Relaxed surfaces of BiSe3La4 (Pm-3m)

Miller indices refer to the conventional cell with roughly a = 6.2 Å. A slab's termination, or an adsorbate's site, needn't be the most stable one. Unless it was free, the lattice is the bulk crystal's, which may come from another functional.

A (100) slab (2 Bi, 8 La and 6 Se atoms), relaxed in r2SCAN+rVV10 with the first 8 atoms held:
16
Lattice="6.2397 0 0 0 6.2397 0 0 0 24.9995" pbc="T T F"
La 0 0 10.94
Se 3.12 0 10.94
Se 0 3.12 10.94
La 3.12 3.12 10.94
Bi 0 0 14.06
La 3.12 0 14.06
La 0 3.12 14.06
Se 3.12 3.12 14.06
Bi 0 0 7.334
Se 3.12 3.12 7.915
La 3.12 0 8.009
La 0 3.12 8.009
La 3.12 3.12 16.937
La 0 0 17.13
Se 3.12 0 17.256
Se 0 3.12 17.256
